Relaxed structures: P42/mnm MgF2(110) on Pm-3m RbCaF3(100)

2 cells of MgF2(110) on 2 of RbCaF3(100), with [1-10] along [011]; the film is strained by +3.7% and −3.2% in the plane and −0.8% along its normal. The learned potential PET-MAD placed the film on the substrate, for up to three pairs of terminations. DFT then relaxed up to 6 Å on each side of the interface, with the rest of the substrate held and the rest of the film rigid, and the same atoms of each slab alone.

The interface (10 Ca, 78 F, 24 Mg and 10 Rb atoms), relaxed in r2SCAN+rVV10:
122
Lattice="4.4376 4.4376 0 -4.4376 4.4376 0 0 0 53.76" pbc="T T F"
F -2.22 2.223 6.803
F 2.217 2.223 6.803
Rb -0.002 4.436 7.022
Rb 4.436 4.436 7.022
F -0.004 2.214 9.038
Ca 2.214 2.217 9.005
F -2.224 4.437 9.042
F 2.213 4.437 9.042
F -0.004 6.652 9.038
Ca 2.214 6.655 9.005
F -2.218 2.222 11.238
F 2.219 2.222 11.238
Rb -0.006 4.434 11.269
Rb 4.432 4.434 11.269
Ca -2.219 2.219 13.453
F 0 2.219 13.453
Ca 2.219 2.219 13.453
F -2.219 4.438 13.453
F 2.219 4.438 13.453
F 0 6.657 13.453
Rb 0 0 15.672
F -2.219 2.219 15.672
F 2.219 2.219 15.672
Rb 0 4.438 15.672
Ca -2.219 2.219 17.891
F 0 2.219 17.891
Ca 2.219 2.219 17.891
F -2.219 4.438 17.891
F 2.219 4.438 17.891
F 0 6.657 17.891
Rb 0 0 20.11
F -2.219 2.219 20.11
F 2.219 2.219 20.11
Rb 0 4.438 20.11
Ca -2.219 2.219 22.328
F 0 2.219 22.328
Ca 2.219 2.219 22.328
F -2.219 4.438 22.328
F 2.219 4.438 22.328
F 0 6.657 22.328
Rb -0.013 4.495 24.321
Rb 4.382 4.454 24.327
F 1.999 6.308 24.568
F -1.868 6.88 24.567
F 0.051 2.309 25.876
F -2.303 4.393 25.876
Ca -2.025 2.32 26.695
Ca -2.314 6.469 26.695
F 2.477 4.242 27.425
F 0.204 6.406 27.426
F 0.358 1.876 28.37
F -1.872 4.084 28.37
Mg 2.549 4.169 29.394
F 2.293 6.156 29.36
Mg 0.274 6.332 29.395
F -1.713 6.588 29.358
F 0.589 4.388 29.543
F 0.054 8.291 29.548
Mg -0.731 3.027 29.62
Mg -3.022 5.173 29.62
F 0.319 1.88 30.859
F -1.875 4.125 30.859
F 2.545 4.137 31.43
F 0.307 6.337 31.43
Mg 1.426 5.232 32.721
Mg -0.789 7.455 32.721
Mg 0.32 1.898 32.793
F -1.66 2.144 32.764
F 0.084 3.875 32.773
Mg -1.892 4.124 32.793
F -3.869 4.359 32.77
F -2.139 6.104 32.765
F 2.54 4.122 34.028
F 0.321 6.341 34.028
F 0.321 1.905 34.722
F -1.898 4.124 34.722
Mg -0.788 3.014 35.984
Mg 2.539 4.123 35.984
F 0.561 4.368 35.986
Mg -3.007 5.233 35.984
F 2.299 6.098 35.983
Mg 0.321 6.342 35.984
F -1.658 6.587 35.986
F 0.081 8.317 35.983
F 0.321 1.903 37.246
F -1.898 4.122 37.246
F 2.54 4.124 37.94
F 0.321 6.342 37.94
Mg 0.321 1.905 39.202
F -1.658 2.149 39.204
F 0.081 3.879 39.201
Mg -1.898 4.123 39.202
F -3.877 4.368 39.204
Mg 1.431 5.233 39.202
F -2.138 6.098 39.201
Mg -0.788 7.451 39.202
F 2.54 4.122 40.464
F 0.321 6.341 40.464
F 0.321 1.905 41.158
F -1.898 4.124 41.158
Mg -0.789 3.013 42.383
F 0.558 4.361 42.428
Mg -3.008 5.232 42.383
F 2.301 6.103 42.431
F -1.661 6.58 42.428
F 0.082 8.322 42.431
Mg 2.538 4.122 42.471
Mg 0.319 6.341 42.471
F 0.325 1.907 43.666
F -1.894 4.126 43.666
F 2.535 4.119 44.434
F 0.316 6.337 44.434
Mg 0.32 1.903 45.565
Mg -1.899 4.122 45.565
F -1.626 2.175 45.767
F 0.048 3.849 45.79
F -3.845 4.394 45.767
Mg 1.431 5.231 45.849
F -2.17 6.068 45.79
Mg -0.788 7.45 45.849
F 2.552 4.132 46.965
F 0.333 6.351 46.965

The strained slab of P42/mnm MgF2(110) alone (48 F and 24 Mg atoms), relaxed in r2SCAN+rVV10:
72
Lattice="4.4376 4.4376 0 -4.4376 4.4376 0 0 0 32" pbc="T T F"
F 0.387 1.97 6.629
F -1.831 4.189 6.629
Mg -0.783 3.018 7.727
Mg -3.002 5.237 7.728
F 2.267 6.068 7.721
F 0.048 8.286 7.721
F 0.593 4.394 7.915
F -1.626 6.613 7.915
Mg 2.545 4.127 8.015
Mg 0.326 6.345 8.015
F 0.275 1.857 9.153
F -1.944 4.075 9.153
F 2.575 4.157 9.92
F 0.357 6.375 9.92
Mg 0.322 1.903 11.115
F 0.089 3.889 11.128
Mg -1.897 4.122 11.115
F -2.13 6.108 11.128
F -1.652 2.149 11.185
F -3.87 4.367 11.185
Mg 1.439 5.239 11.202
Mg -0.78 7.457 11.202
F 2.541 4.122 12.431
F 0.322 6.34 12.431
F 0.322 1.904 13.125
F -1.897 4.123 13.125
Mg -0.787 3.013 14.386
Mg 2.541 4.123 14.387
F 0.562 4.367 14.389
Mg -3.006 5.232 14.386
F 2.301 6.098 14.386
Mg 0.322 6.342 14.387
F -1.657 6.586 14.389
F 0.082 8.316 14.386
F 0.322 1.903 15.649
F -1.896 4.122 15.649
F 2.541 4.123 16.343
F 0.322 6.342 16.343
Mg 0.322 1.904 17.605
F -1.657 2.148 17.607
F 0.082 3.879 17.604
Mg -1.897 4.123 17.605
F -3.875 4.367 17.607
Mg 1.432 5.232 17.605
F -2.137 6.098 17.604
Mg -0.787 7.451 17.605
F 2.541 4.122 18.866
F 0.322 6.34 18.866
F 0.322 1.904 19.561
F -1.897 4.123 19.561
Mg -0.788 3.013 20.786
F 0.559 4.36 20.83
Mg -3.006 5.231 20.786
F 2.302 6.102 20.834
F -1.66 6.579 20.83
F 0.084 8.321 20.834
Mg 2.539 4.122 20.874
Mg 0.321 6.34 20.874
F 0.326 1.906 22.069
F -1.892 4.125 22.069
F 2.536 4.118 22.837
F 0.318 6.337 22.837
Mg 0.322 1.902 23.968
Mg -1.897 4.121 23.968
F -1.625 2.175 24.17
F 0.05 3.848 24.193
F -3.843 4.394 24.17
F -2.169 6.067 24.193
Mg 1.432 5.231 24.252
Mg -0.786 7.449 24.252
F 2.553 4.131 25.368
F 0.335 6.35 25.368

The interface (10 Ca, 78 F, 24 Mg and 10 Rb atoms), relaxed in r2SCAN+rVV10:
122
Lattice="4.4376 4.4376 0 -4.4376 4.4376 0 0 0 53.76" pbc="T T F"
F -0.003 2.216 6.734
Ca 2.216 2.218 6.739
F -2.227 4.437 6.729
F 2.211 4.437 6.729
F -0.003 6.654 6.734
Ca 2.216 6.655 6.739
F -2.218 2.219 8.897
Rb -0.003 4.438 8.876
Rb 4.434 4.438 8.876
F -2.218 6.656 8.897
Ca -2.219 2.219 11.119
F 0 2.219 11.119
Ca 2.219 2.219 11.119
F -2.219 4.438 11.119
F 2.219 4.438 11.119
F 0 6.657 11.119
Rb 0 0 13.338
F -2.219 2.219 13.338
F 2.219 2.219 13.338
Rb 0 4.438 13.338
Ca -2.219 2.219 15.557
F 0 2.219 15.557
Ca 2.219 2.219 15.557
F -2.219 4.438 15.557
F 2.219 4.438 15.557
F 0 6.657 15.557
Rb 0 0 17.776
F -2.219 2.219 17.776
F 2.219 2.219 17.776
Rb 0 4.438 17.776
Ca -2.219 2.219 19.994
F 0 2.219 19.994
Ca 2.219 2.219 19.994
F -2.219 4.438 19.994
F 2.219 4.438 19.994
F 0 6.657 19.994
Rb 0.008 0.019 22.154
F -2.128 2.313 22.213
Rb -0.026 4.424 22.154
F -2.315 6.553 22.213
F 2.171 4.432 24.166
F -0.009 6.691 24.175
Ca 2.238 2.24 24.448
Ca 2.184 6.623 24.445
F -0.008 2.174 24.507
F -2.187 4.433 24.515
Rb -4.388 4.434 26.291
Rb -0.01 4.359 26.295
F 2.513 2.636 26.639
F 1.799 6.324 26.628
F -0.01 2.154 28.252
F -2.206 4.404 28.251
F 0.264 4.635 29.315
F -0.258 8.55 29.31
Mg -1.142 3.244 29.396
Mg -3.305 5.518 29.405
F 1.946 6.32 29.547
Mg 2.222 4.373 29.556
Mg 0.002 6.593 29.56
F -1.944 6.867 29.562
F -0.004 2.159 30.766
F -2.226 4.372 30.766
F 2.217 4.377 31.486
F -0.001 6.595 31.488
Mg -0.005 2.157 32.727
F -0.242 4.138 32.741
Mg -2.224 4.375 32.727
F -4.205 4.613 32.744
F -1.982 2.398 32.756
Mg 1.109 5.487 32.774
F -2.465 6.353 32.751
Mg -1.116 7.7 32.773
F 2.214 4.374 34.018
F -0.005 6.593 34.018
F -0.005 2.157 34.712
F -2.224 4.376 34.712
Mg -1.114 3.266 35.974
Mg 2.214 4.376 35.974
F 0.235 4.62 35.976
Mg -3.333 5.485 35.974
F 1.974 6.35 35.973
Mg -0.005 6.595 35.974
F -1.983 6.839 35.976
F -0.245 8.569 35.973
F -0.005 2.155 37.236
F -2.224 4.374 37.236
F 2.214 4.376 37.93
F -0.005 6.595 37.93
Mg -0.005 2.157 39.192
F -1.983 2.401 39.194
F -0.245 4.131 39.191
Mg -2.224 4.376 39.192
F -4.202 4.62 39.194
Mg 1.105 5.485 39.192
F -2.464 6.35 39.191
Mg -1.114 7.704 39.192
F 2.214 4.374 40.454
F -0.005 6.593 40.454
F -0.005 2.157 41.148
F -2.224 4.376 41.148
Mg -1.115 3.265 42.373
F 0.232 4.613 42.418
Mg -3.333 5.484 42.373
F 1.975 6.355 42.422
F -1.987 6.832 42.418
F -0.243 8.574 42.422
Mg 2.213 4.374 42.462
Mg -0.006 6.593 42.462
F 0 2.159 43.656
F -2.219 4.378 43.656
F 2.21 4.371 44.424
F -0.009 6.59 44.424
Mg -0.005 2.155 45.556
Mg -2.224 4.374 45.556
F -1.951 2.428 45.757
F -0.277 4.101 45.781
F -4.17 4.647 45.757
Mg 1.105 5.484 45.839
F -2.496 6.32 45.781
Mg -1.113 7.702 45.839
F 2.227 4.384 46.956
F 0.008 6.603 46.956
